Relaxed surfaces of TlCuS (Pnma)

Miller indices refer to the conventional cell with roughly a = 9.6 Å, b = 3.9 Å, c = 6.6 Å. A slab's termination, or an adsorbate's site, needn't be the most stable one. Unless it was free, the lattice is the bulk crystal's, which may come from another functional.

A (100) slab (8 Cu, 8 S and 8 Tl atoms), relaxed in r2SCAN+rVV10:
24
Lattice="3.9188 0 0 0 6.6384 0 0 0 33.7015" pbc="T T F"
Tl 2.939 5.253 7.544
S 0.98 3.878 9.354
Cu 2.939 2.793 9.496
Cu 0.98 6.109 9.772
S 2.939 0.575 9.851
Tl 0.98 1.776 12.032
Tl 2.939 4.827 12.021
S 0.98 6.064 14.16
Cu 2.939 0.518 14.343
Cu 0.98 3.837 14.54
S 2.939 2.743 14.721
Tl 2.939 5.112 16.832
Tl 0.98 1.526 16.869
S 0.98 3.895 18.981
Cu 2.939 2.801 19.162
Cu 0.98 6.121 19.359
S 2.939 0.575 19.541
Tl 0.98 1.811 21.681
Tl 2.939 4.862 21.669
Cu 2.939 0.53 23.93
S 0.98 6.064 23.851
Cu 0.98 3.846 24.206
S 2.939 2.76 24.347
Tl 0.98 1.385 26.157

A (312) slab (24 Cu, 24 S and 24 Tl atoms), relaxed in r2SCAN+rVV10:
72
Lattice="10.2712 0 0 -1.3001 12.2684 0 0 0 25.5698" pbc="T T F"
Tl 0.64 0.397 7.244
Tl 0.222 6.545 7.252
S 0.898 10.112 7.479
S 9.559 3.721 7.69
Cu 1.352 3.307 7.877
S 3.181 2.244 8.009
Tl 3.408 11.695 7.964
Cu -0.871 9.162 8.196
Tl 3.78 5.978 8.275
S 4.524 8.937 8.364
Cu 2.284 8.772 8.635
Tl 7.091 4.709 8.825
Cu 5.053 2.392 9.014
Tl 6.885 10.846 8.985
S 8.116 7.739 9.126
Cu 9.049 2.154 9.204
Cu 5.913 7.7 9.559
Cu 2.461 1.05 9.812
S 6.909 1.668 9.779
S 1.578 7.087 10.018
S 0.229 0.779 10.267
Cu -0.6 6.651 10.326
Tl 1.097 4.002 10.542
Tl 0.282 10.163 10.593
S 5.258 6.174 11.073
Cu 4.762 12.266 11.056
S 2.523 12.2 11.247
Tl 3.814 9.217 11.332
Cu 3.033 6.223 11.534
Tl 4.38 3.326 11.622
S 8.968 5.155 11.844
S 6.33 10.989 12.042
Cu 8.473 11.752 11.985
Tl 7.7 8.309 12.216
Tl 8.295 2.286 12.386
Cu 6.776 5.137 12.39
Tl 1.586 1.858 13.184
Cu 1.805 11.275 13.18
Tl 0.881 8.104 13.354
S 2.251 5.424 13.528
Cu 0.108 4.661 13.585
S -0.387 11.257 13.726
Tl 5.501 0.818 13.948
Cu 5.548 10.19 14.036
Tl 4.767 7.196 14.238
S 6.058 4.213 14.322
Cu 3.819 4.146 14.514
S 3.323 10.239 14.497
Tl 8.784 0.142 15.027
Tl 8.299 6.249 14.977
Cu 9.181 9.762 15.243
S 9.652 3.365 15.303
S 7.003 9.326 15.552
S 2.972 2.476 15.791
Cu 7.42 3.094 15.758
Cu 2.667 8.712 16.011
Cu 0.832 1.99 16.366
S 0.465 8.674 16.444
Cu 4.828 1.752 16.556
Tl 1.696 5.566 16.585
Tl 1.49 11.703 16.745
Cu 6.297 7.641 16.935
S 4.057 7.476 17.205
Tl 4.801 10.435 17.295
Cu 9.451 7.25 17.374
S 6.7 1.9 17.561
Tl 5.173 4.718 17.606
Cu 8.529 0.837 17.693
S 0.321 0.423 17.88
S 7.683 6.301 18.091
Tl 9.241 3.748 18.326
Tl 8.359 9.868 18.318

A (312) slab (36 Cu, 36 S and 36 Tl atoms), relaxed in r2SCAN+rVV10:
108
Lattice="10.2712 0 0 -1.3001 12.2684 0 0 0 31.5355" pbc="T T F"
Tl 0.728 0.269 7.181
Tl 0.301 6.515 7.242
S 1.081 10.045 7.367
S 9.57 3.721 7.67
S 3.157 2.083 7.944
Cu 1.338 3.186 7.875
Tl 3.534 11.604 7.888
S 4.662 8.821 8.14
Cu -0.694 9.178 8.152
Tl 4.027 5.943 8.369
Cu 2.441 8.665 8.527
Cu 5.078 2.268 8.868
Tl 6.92 10.918 9.031
Cu 9.151 2.09 9.135
Tl 7.327 4.813 9.155
S 8.256 7.915 9.236
Cu 6.033 7.847 9.58
S 6.967 1.703 9.693
Cu 2.49 1.018 9.839
S 1.698 7.034 9.961
S 0.253 0.683 10.242
Cu -0.49 6.729 10.375
Tl 1.089 4.002 10.518
Tl 0.437 10.195 10.536
Cu 6.056 0.198 11.094
Tl 3.826 9.383 11.186
S 5.368 6.576 11.305
Tl 4.431 3.385 11.383
S 3.846 0.187 11.458
Cu 3.143 6.271 11.528
S 9.021 5.291 11.917
Cu 8.415 11.735 11.97
S 6.241 11.13 12.141
Tl 7.737 8.48 12.332
Tl 8.333 2.279 12.362
Cu 6.823 5.227 12.366
Cu 1.745 11.155 13.131
Tl 1.578 1.747 13.161
Tl 0.895 7.94 13.215
S 2.392 5.21 13.393
Cu 0.203 4.68 13.544
S -0.463 11.061 13.655
S 6.049 3.87 13.978
Cu 5.405 10.146 14.003
Tl 5.359 0.802 14.284
S 3.182 9.861 14.324
Cu 3.831 3.78 14.403
Tl 4.72 7.05 14.37
Tl 8.191 6.282 15.131
Tl 8.803 0.181 15.187
Cu 9.012 9.574 15.154
S 9.703 3.502 15.301
Cu 7.506 3.07 15.508
S 6.817 9.428 15.623
S 3.064 2.278 15.913
Cu 2.375 8.637 16.027
S 0.178 8.205 16.235
Tl 1.078 11.526 16.348
Cu 0.869 2.132 16.381
Tl 1.69 5.424 16.405
Cu 6.05 7.927 17.132
S 6.699 1.845 17.211
Tl 5.161 4.657 17.165
Tl 4.522 10.905 17.251
Cu 4.476 1.56 17.532
S 3.832 7.836 17.558
S 0.073 0.646 17.88
Cu -0.593 7.027 17.992
S 7.489 6.497 18.142
Tl 8.986 3.767 18.321
Cu 8.136 0.552 18.405
Tl 8.303 9.96 18.374
Tl 2.144 3.227 19.203
Cu 3.058 6.48 19.17
Tl 1.548 9.428 19.173
S 3.64 0.577 19.394
S 0.86 6.416 19.619
Cu 0.166 12.24 19.565
Cu 6.738 5.436 20.008
S 6.035 11.52 20.077
S 4.513 5.131 20.23
Tl 5.45 8.322 20.153
Tl 6.055 2.323 20.35
Cu 3.825 11.509 20.442
Tl 9.444 1.512 20.999
Tl 8.792 7.704 21.018
Cu 0.1 4.978 21.16
S -0.643 11.024 21.294
S 8.183 4.672 21.574
Cu 7.391 10.689 21.697
S 2.914 10.003 21.842
Cu 3.848 3.859 21.955
S 1.625 3.792 22.3
Tl 2.554 6.894 22.381
Cu 0.73 9.617 22.4
Tl 2.961 0.789 22.505
Cu 4.803 9.438 22.667
Cu 7.44 3.041 23.008
Tl 5.854 5.764 23.166
Cu 0.304 2.529 23.384
S 5.219 2.885 23.396
Tl 6.347 0.103 23.647
S 6.724 9.624 23.591
Cu 8.543 8.52 23.66
S 0.311 7.985 23.865
S 8.8 1.661 24.168
Tl 9.58 5.192 24.293
Tl -1.118 11.437 24.355

A (210) slab (16 Cu, 16 S and 16 Tl atoms), relaxed in r2SCAN+rVV10:
48
Lattice="6.6384 0 0 0 12.4181 0 0 0 25.1733" pbc="T T F"
Tl 1.739 0.775 7.25
Tl 1.58 6.984 7.25
S 2.72 4.258 7.557
S 0.6 10.467 7.557
Cu 0.784 3.482 8.019
Cu 2.535 9.691 8.019
Tl 5.21 5.512 8.539
Tl 4.747 11.721 8.539
S 5.825 2.191 8.634
S 4.133 8.4 8.634
Cu 3.593 2.667 8.869
Cu 6.364 8.876 8.869
Cu 0.363 1.023 10.165
Cu 2.956 7.232 10.165
S 2.602 1.269 10.328
S 0.717 7.478 10.328
Tl 1.549 4.297 10.598
Tl 1.77 10.506 10.598
S 4.042 5.76 11.484
S 5.916 11.969 11.484
Tl 5.074 2.907 11.752
Cu 6.25 6.202 11.828
Tl 4.884 9.116 11.752
Cu 3.708 12.411 11.828
Cu 2.931 5.056 13.345
Cu 0.388 11.265 13.345
Tl 1.564 2.142 13.421
Tl 1.755 8.351 13.421
S 0.723 5.499 13.689
S 2.597 11.708 13.689
Tl 5.089 0.752 14.575
Tl 4.869 6.961 14.575
S 4.036 3.78 14.845
S 5.921 9.989 14.845
Cu 6.275 4.026 15.008
Cu 3.683 10.235 15.008
Cu 3.045 2.382 16.304
Cu 0.274 8.591 16.304
S 0.814 2.858 16.539
S 2.505 9.067 16.539
Tl 1.891 5.746 16.634
Tl 1.428 11.955 16.634
Cu 5.854 1.567 17.154
Cu 4.104 7.776 17.154
S 3.919 0.791 17.616
S 6.039 7 17.616
Tl 4.899 4.274 17.924
Tl 5.058 10.483 17.924

A (210) slab (24 Cu, 24 S and 24 Tl atoms), relaxed in r2SCAN+rVV10:
72
Lattice="6.6384 0 0 0 12.4181 0 0 0 31.2527" pbc="T T F"
Tl 1.757 0.755 7.25
Tl 1.562 6.964 7.25
S 2.758 4.259 7.551
S 0.561 10.468 7.551
Cu 0.825 3.466 7.995
Cu 2.494 9.675 7.995
S 5.859 2.172 8.583
Tl 5.206 5.515 8.605
S 4.098 8.381 8.583
Tl 4.751 11.724 8.605
Cu 3.636 2.669 8.861
Cu 6.322 8.878 8.861
Cu 0.407 1.077 10.151
Cu 2.912 7.286 10.151
S 2.647 1.309 10.357
S 0.673 7.518 10.357
Tl 1.555 4.336 10.573
Tl 1.764 10.545 10.573
S 3.972 5.892 11.572
S 5.986 12.101 11.572
Cu 3.771 0.041 11.842
Tl 5.087 2.993 11.763
Cu 6.186 6.25 11.842
Tl 4.871 9.202 11.763
Tl 1.528 1.967 13.334
Cu 2.829 4.973 13.304
Tl 1.791 8.176 13.334
Cu 0.49 11.182 13.304
S 0.605 5.353 13.635
S 2.714 11.562 13.635
S 3.915 3.574 14.707
S 6.043 9.783 14.707
Tl 5.149 0.681 14.804
Tl 4.809 6.89 14.804
Cu 6.139 3.885 14.944
Cu 3.819 10.094 14.944
Cu 2.82 2.426 16.309
Cu 0.499 8.635 16.309
Tl 1.829 5.631 16.449
Tl 1.49 11.84 16.449
S 0.596 2.738 16.545
S 2.724 8.947 16.545
S 3.924 0.958 17.618
S 6.033 7.167 17.618
Cu 6.148 1.339 17.949
Tl 4.847 4.344 17.919
Cu 3.809 7.548 17.949
Tl 5.11 10.553 17.919
Cu 2.867 0.062 19.411
Cu 0.452 6.271 19.411
Tl 1.768 3.319 19.49
Tl 1.552 9.528 19.49
S 0.653 0.419 19.681
S 2.666 6.628 19.681
Tl 4.875 1.975 20.68
Tl 5.083 8.184 20.68
S 5.966 5.002 20.896
S 3.992 11.211 20.896
Cu 3.727 5.235 21.102
Cu 6.231 11.444 21.102
Cu 0.316 3.642 22.392
Cu 3.003 9.851 22.392
Tl 1.887 0.797 22.647
Tl 1.432 7.006 22.647
S 2.54 4.139 22.669
S 0.779 10.348 22.669
Cu 4.144 2.845 23.257
Cu 5.813 9.054 23.257
S 6.077 2.053 23.701
S 3.881 8.262 23.701
Tl 5.076 5.556 24.003
Tl 4.881 11.765 24.003

A (113) slab (24 Cu, 24 S and 24 Tl atoms), relaxed in r2SCAN+rVV10:
72
Lattice="10.3989 0 0 -4.4304 12.7536 0 0 0 25.5011" pbc="T T F"
Tl 7.889 2.822 7.213
S -1.4 5.458 7.314
S -2.991 12.211 7.476
Tl 1.714 4.369 7.856
Tl -0.576 10.684 7.967
Tl 5.49 6.242 8.062
S 4.893 3.284 8.208
Cu 0.559 1.222 8.266
Cu -2.276 7.141 8.279
S 2.952 9.574 8.331
Tl 4.13 12.185 8.593
Cu 5.477 1.423 9.096
Cu 3.186 7.623 9.138
Cu -3.45 11.074 9.325
Cu -1.228 4.854 9.432
S -2.838 8.843 9.463
S -0.238 2.707 9.585
Tl 0.306 7.577 9.674
Tl 2.693 1.048 10.037
Cu 4.232 3.912 10.233
Cu 1.991 10.261 10.218
S 3.062 5.868 10.369
S 1.334 12.465 10.365
Tl 7.184 2.91 10.876
Tl 4.925 9.025 10.996
S 6.044 11.849 11.247
Cu 9.919 1.282 11.342
Cu -2.486 7.78 11.423
S -1.628 5.681 11.453
Tl -1.13 10.626 11.691
Tl 1.081 4.147 12.006
S 1.606 9.11 12.121
Cu 4.944 0.75 12.208
S 4.354 2.948 12.266
Cu 2.53 7.044 12.252
Tl 5.648 5.869 12.634
Tl 3.336 12.016 12.867
S 9.06 2.183 13.235
Cu 6.454 10.841 13.249
Cu 8.47 4.381 13.293
S -3.021 8.774 13.38
Tl 1.934 0.984 13.495
Tl -0.285 7.259 13.81
S 0.212 12.203 14.048
Cu 1.071 10.104 14.078
Cu 3.495 3.849 14.159
S 2.939 6.035 14.254
Tl 4.058 8.859 14.505
Tl 6.23 2.221 14.625
S 7.65 5.42 15.136
S 5.921 12.017 15.132
Cu 9.182 1.219 15.268
Cu 6.992 7.624 15.283
Tl 0.322 4.083 15.464
Tl -1.721 10.308 15.827
S 3.253 2.424 15.916
S 1.422 9.042 16.038
Cu 4.243 0.277 16.069
Cu 2.034 6.811 16.176
Cu 7.937 3.708 16.405
Cu 5.797 10.262 16.363
Tl 4.853 5.7 16.908
Cu 2.456 3.909 17.235
S 6.031 8.311 17.17
Cu 0.861 10.743 17.222
S 8.521 1.847 17.293
Tl 3.493 11.642 17.439
Tl -0.84 7.201 17.534
Tl 1.301 0.762 17.645
S 1.575 5.674 18.025
S -0.016 12.427 18.187
Tl 5.525 2.309 18.288

A (101) slab (8 Cu, 8 S and 8 Tl atoms), relaxed in r2SCAN+rVV10:
24
Lattice="3.9188 0 0 0 11.6982 0 0 0 23.3432" pbc="T T F"
Tl 0.98 4.743 7.3
S 2.939 7.067 7.399
Tl 2.939 10.168 7.38
Cu 0.98 1.291 7.813
S 2.939 1.934 8.113
Cu 0.98 7.846 8.149
Cu 2.939 3.511 9.729
S 0.98 9.567 9.652
Tl 2.939 6.788 10.391
S 0.98 4.295 10.501
Tl 0.98 0.747 10.627
Cu 2.939 9.987 10.712
Cu 0.98 5.081 12.631
Tl 2.939 2.623 12.716
S 2.939 10.773 12.842
Tl 0.98 8.28 12.952
Cu 0.98 11.557 13.614
S 2.939 5.501 13.691
S 0.98 1.436 15.23
Cu 2.939 7.222 15.194
Cu 2.939 2.079 15.531
S 0.98 8.001 15.944
Tl 0.98 4.901 15.964
Tl 2.939 10.325 16.044

A (111) slab (16 Cu, 16 S and 16 Tl atoms), relaxed in r2SCAN+rVV10:
48
Lattice="7.7088 0 0 1.9922 10.2063 0 0 0 27.0154" pbc="T T F"
Tl 3.069 7.475 7.509
S 2.851 3.672 8.014
Cu 4.783 4.519 8.311
Cu 0.945 4.562 8.352
Tl 0.697 1.445 8.551
Tl 4.832 1.377 8.695
S 6.701 5.367 8.66
S 8.708 8.901 8.975
S 4.789 9.48 9.122
Cu 6.728 8.69 10.069
Cu 2.636 3.472 10.29
Cu 2.86 9.049 10.269
Cu 6.492 3.915 10.43
Tl 4.527 6.489 10.541
Tl 8.769 6.433 10.64
S 0.686 2.953 11.337
S 4.554 3.525 11.564
Tl 6.381 0.616 11.737
Tl 2.813 0.617 11.944
S 6.604 7.933 12.217
S 2.737 8.586 12.486
Cu 4.652 7.74 13.386
Cu 0.678 2.419 13.522
Tl 2.582 5.214 13.466
Tl 6.599 5.156 13.549
Cu 8.503 7.951 13.493
Cu 4.529 2.63 13.629
S 6.444 1.784 14.53
S 2.577 2.437 14.798
Tl 6.368 9.753 15.071
Tl 2.8 9.754 15.279
S 4.627 6.845 15.451
S 8.495 7.417 15.678
Tl 8.12 3.937 16.376
Tl 4.654 3.881 16.474
Cu 2.689 6.455 16.586
Cu 6.321 1.321 16.746
Cu 6.545 6.898 16.725
Cu 2.453 1.68 16.946
S 4.392 0.89 17.893
S 0.473 1.469 18.04
Tl 4.349 8.993 18.321
S 2.48 5.003 18.355
Tl 8.484 8.925 18.464
Cu 8.236 5.808 18.664
Cu 4.398 5.851 18.704
S 6.33 6.698 19.001
Tl 6.112 2.895 19.506

A (112) slab (20 Cu, 20 S and 20 Tl atoms), relaxed in r2SCAN+rVV10:
60
Lattice="10.2712 0 0 2.9904 9.9596 0 0 0 25.9574" pbc="T T F"
S 2.025 0.17 7.24
Tl 3.749 7.517 7.238
Tl 3.835 3.517 7.329
S 6.045 5.688 7.306
Tl 10.52 9.408 7.427
Cu 8.023 6.137 7.96
Cu 0.298 0.283 8.453
S 5.437 1.399 8.625
Tl 7.686 3.361 8.717
S 9.879 6.74 8.846
Cu 3.162 0.869 9.006
Cu 11.855 5.939 9.051
Cu 5.572 5.606 9.477
Tl 11.163 3.048 9.643
Tl 7.224 8.357 9.718
S 9.032 0.392 9.922
S 3.376 5.259 9.983
Cu 6.759 0.527 10.209
Cu 9.106 5.68 10.729
S 2.437 0.837 11.173
Tl 4.755 2.778 11.291
S 6.909 5.57 11.28
Tl 11.395 7.876 11.397
Cu 0.262 0.45 11.648
Cu 2.43 4.979 12.032
Tl 4.585 7.589 12.149
Tl 8.167 2.576 12.212
S 10.478 4.658 12.245
S 9.014 9.672 12.167
Cu 6.833 9.859 12.713
Cu 6.039 4.908 13.245
S 9.674 0.149 13.712
Tl 1.714 2.231 13.746
S 3.858 5.095 13.791
Tl 8.286 7.178 13.808
Cu 10.441 9.787 13.925
Cu 9.619 4.357 14.31
Tl 11.747 6.89 14.56
Tl 5.126 2.029 14.667
S 5.963 9.197 14.677
S 7.444 3.97 14.785
Cu 3.766 9.087 15.228
Cu 3.122 4.28 15.748
S 11.121 4.414 16.036
S 9.495 9.508 15.974
Tl 5.647 6.41 16.24
Tl 8.989 1.758 16.314
Cu 7.299 9.16 16.48
Cu 11.288 8.827 16.907
Cu 6.719 3.938 16.952
S 2.992 8.027 17.111
Tl 2.195 1.446 17.241
S 4.444 3.408 17.333
Cu 9.583 4.524 17.504
Cu 4.848 8.63 17.997
Tl 2.351 5.358 18.531
Tl 6.046 1.29 18.629
S 7.856 4.637 18.717
Tl 9.122 7.25 18.72
S 6.826 9.079 18.652

A (120) slab (24 Cu, 24 S and 24 Tl atoms), relaxed in r2SCAN+rVV10:
72
Lattice="6.6384 0 0 0 19.6589 0 0 0 25.9131" pbc="T T F"
Tl 1.589 0.041 7.154
S 3.807 1.88 7.394
S 0.565 12.423 7.598
Tl 4.841 14.062 7.959
Tl 1.876 4.651 8.053
Cu 5.731 1.898 8.313
S 6.167 6.57 8.404
Cu 2.467 11.895 8.382
S 2.722 17.207 8.502
Tl 1.402 9.109 8.782
Tl 5.097 18.851 9.03
Cu 4.238 6.718 9.306
Cu 0.831 16.676 9.356
Cu 3.044 1.615 9.466
Cu 6.371 11.732 9.534
S 0.77 2.124 9.644
S 4.113 11.301 9.603
Tl 4.862 4.061 10.059
Tl 1.779 13.983 10.087
Cu 0.335 6.316 10.469
S 5.828 15.861 10.49
Cu 3.599 16.511 10.46
S 2.587 6.805 10.678
Tl 5.207 8.899 11.038
Tl 1.521 18.846 11.136
S 3.977 1.026 11.411
Cu 6.204 1.514 11.484
Cu 2.913 11.06 11.5
S 0.674 11.367 11.536
Tl 1.827 3.831 12.049
Tl 4.853 13.389 12.061
S 6.016 5.747 12.425
Cu 0.409 15.862 12.431
Cu 3.781 6.197 12.52
S 2.654 16.306 12.506
Tl 5.11 18.193 12.892
Tl 1.529 8.561 13.021
Cu 2.857 0.899 13.393
S 3.985 10.448 13.408
S 0.622 1.348 13.488
Cu 6.23 10.893 13.482
Tl 4.811 3.264 13.864
Tl 1.785 13.366 13.852
Cu 0.434 5.581 14.429
S 5.965 15.387 14.378
Cu 3.726 15.694 14.413
S 2.662 6.07 14.502
Tl 5.117 7.909 14.778
Tl 1.432 17.856 14.875
S 4.051 0.29 15.235
Cu 6.303 0.78 15.444
S 0.81 10.894 15.423
Cu 3.04 10.243 15.453
Tl 4.86 12.771 15.827
Tl 1.776 3.034 15.854
S 5.869 4.971 16.269
S 2.526 15.453 16.31
Cu 3.595 5.481 16.447
Cu 0.267 15.022 16.379
Cu 2.4 0.377 16.607
Cu 5.807 10.078 16.557
Tl 1.541 7.903 16.883
Tl 5.237 17.645 17.131
S 3.917 9.547 17.411
S 0.472 0.526 17.509
Cu 4.171 14.86 17.531
Cu 0.907 5.198 17.6
Tl 4.763 2.445 17.86
Tl 1.798 12.692 17.954
S 6.073 14.331 18.315
S 2.832 5.215 18.519
Tl 5.05 7.054 18.759

A (211) slab (16 Cu, 16 S and 16 Tl atoms), relaxed in r2SCAN+rVV10 with the first 24 atoms held:
48
Lattice="7.7088 0 0 -3.7244 11.7615 0 0 0 23.9407" pbc="T T F"
S -2.865 9.934 9.964
Cu -1.042 4.223 10.055
Cu 2.813 4.398 10.177
S 0.989 10.423 10.306
Tl 2.671 1.066 10.519
Tl 0.809 6.977 10.54
Tl 4.908 6.863 10.637
Tl 6.77 1.013 10.658
S 4.727 3.418 10.871
Cu 2.904 9.442 11
Cu -0.95 9.617 11.122
S 0.873 3.907 11.213
S 2.852 7.997 12.727
Cu 4.675 2.287 12.819
Cu 0.82 2.461 12.941
S -1.003 8.486 13.07
Tl -1.183 5.04 13.304
Tl -3.046 10.891 13.282
Tl 2.916 4.927 13.401
Tl 1.053 10.838 13.422
S 2.735 1.481 13.634
Cu 0.912 7.506 13.763
Cu 4.766 7.68 13.886
S 6.589 1.97 13.977
Tl 1.011 2.508 6.645
Tl 4.771 2.498 6.552
S 2.873 0.216 7.295
S 6.725 0.606 7.567
S -1.063 4.646 7.711
Tl 2.823 9.286 7.811
Tl -0.782 9.157 7.912
Cu -2.774 11.51 8.336
S 2.794 5.958 8.419
Cu 1.049 11.685 8.44
Cu 0.913 4.921 8.451
Cu 4.686 4.943 8.509
Cu -0.962 6.961 15.431
Cu 2.676 0.219 15.501
S 0.931 5.946 15.522
Cu 2.812 6.983 15.489
Cu 6.499 0.394 15.605
Tl 4.506 2.747 16.028
Tl 0.901 2.618 16.13
S 4.787 7.257 16.229
S -3.001 11.298 16.374
S 0.851 11.687 16.645
Tl 2.713 9.396 17.295
Tl -1.047 9.406 17.388

A (013) slab (24 Cu, 24 S and 24 Tl atoms), relaxed in r2SCAN+rVV10:
72
Lattice="9.6322 0 0 0 13.5012 0 0 0 24.2816" pbc="T T F"
Tl 4.705 0.061 7.058
S 2.072 2.332 7.146
Tl 0.111 6.812 7.058
S 2.744 9.083 7.146
Tl 9.484 0.364 7.247
S 7.6 4.684 7.166
Tl 4.964 7.115 7.247
S 6.849 11.435 7.166
Cu 7.292 2.735 7.945
Cu 2.13 4.312 7.908
Cu 7.156 9.486 7.945
Cu 2.686 11.062 7.908
Tl 4.751 3.633 9.003
Tl 0.065 10.383 9.003
Cu 2.434 1.519 9.178
Cu 7.285 5.571 9.176
Cu 2.382 8.269 9.178
Cu 7.163 12.321 9.176
S 6.891 1.098 9.256
S 2.246 5.967 9.254
S 7.558 7.849 9.256
S 2.57 12.718 9.254
Tl 9.574 3.515 9.468
Tl 4.874 10.266 9.468
Tl 9.617 0.271 11.045
Tl 4.831 7.021 11.045
Cu 7.056 2.379 11.134
Cu 7.393 9.13 11.134
S 2.687 2.48 11.195
S 6.876 4.64 11.186
Cu 2.55 4.743 11.159
S 2.129 9.231 11.195
S 7.573 11.391 11.186
Cu 2.266 11.494 11.159
Tl 4.759 0.127 11.321
Tl 0.057 6.878 11.321
Tl 9.575 3.656 12.96
Tl 4.873 10.407 12.96
S 7.503 1.303 13.086
Cu 2.239 1.404 13.148
Cu 7.082 5.791 13.122
S 2.756 5.894 13.096
S 6.945 8.054 13.086
Cu 2.577 8.155 13.148
Cu 7.366 12.541 13.122
S 2.06 12.644 13.096
Tl 4.801 3.513 13.237
Tl 0.015 10.263 13.237
Tl 4.758 0.268 14.814
Tl 0.058 7.019 14.814
S 2.075 2.685 15.026
S 7.386 4.567 15.027
S 2.742 9.436 15.026
S 7.062 11.317 15.027
Cu 7.25 2.265 15.104
Cu 2.347 4.963 15.106
Cu 7.198 9.015 15.104
Cu 2.469 11.714 15.106
Tl 9.567 0.151 15.278
Tl 4.881 6.901 15.278
Cu 2.476 1.049 16.337
Cu 2.34 7.799 16.337
Cu 7.502 6.222 16.374
Cu 6.946 12.973 16.374
Tl 4.668 3.419 17.034
Tl 0.148 10.17 17.034
S 6.888 1.451 17.135
S 2.033 5.85 17.115
S 7.56 8.202 17.135
S 2.783 12.6 17.115
Tl 9.521 3.722 17.224
Tl 4.927 10.473 17.224

A (110) slab (12 Cu, 12 S and 12 Tl atoms), relaxed in r2SCAN+rVV10 with the first 14 atoms held:
36
Lattice="6.6384 0 0 0 10.3989 0 0 0 25.2757" pbc="T T F"
Tl 4.837 3.336 10.816
Tl 1.518 8.57 10.83
S 3.89 0.108 11.618
Cu 0.525 5.485 11.69
Cu 6.113 0.483 11.771
S 2.749 5.86 11.843
Tl 1.802 2.632 12.645
Tl 5.121 7.797 12.631
S 6.068 4.569 13.433
Cu 2.794 9.946 13.505
Cu 3.845 4.944 13.585
S 0.57 10.321 13.658
Tl 4.837 1.859 14.446
Tl 1.518 7.093 14.46
Tl 1.534 10.142 7.213
S 3.713 1.607 7.778
S 2.78 7.489 8.048
Cu 5.632 1.447 8.693
Tl 1.946 3.961 8.8
Cu 0.905 6.76 8.756
Tl 5.091 9.034 8.942
Cu 2.966 0.929 9.765
S 5.903 5.934 9.853
Cu 3.658 6.5 9.881
S 0.673 1.338 10.03
S 3.993 9.091 15.246
Cu 0.339 3.93 15.395
S 2.584 4.496 15.423
Cu 6.285 9.5 15.511
Tl 1.772 1.396 16.334
Cu 4.224 3.67 16.519
Tl 5.265 6.469 16.476
Cu 2.313 8.983 16.583
S 6.1 2.94 17.227
S 0.394 8.822 17.498
Tl 4.853 0.287 18.063
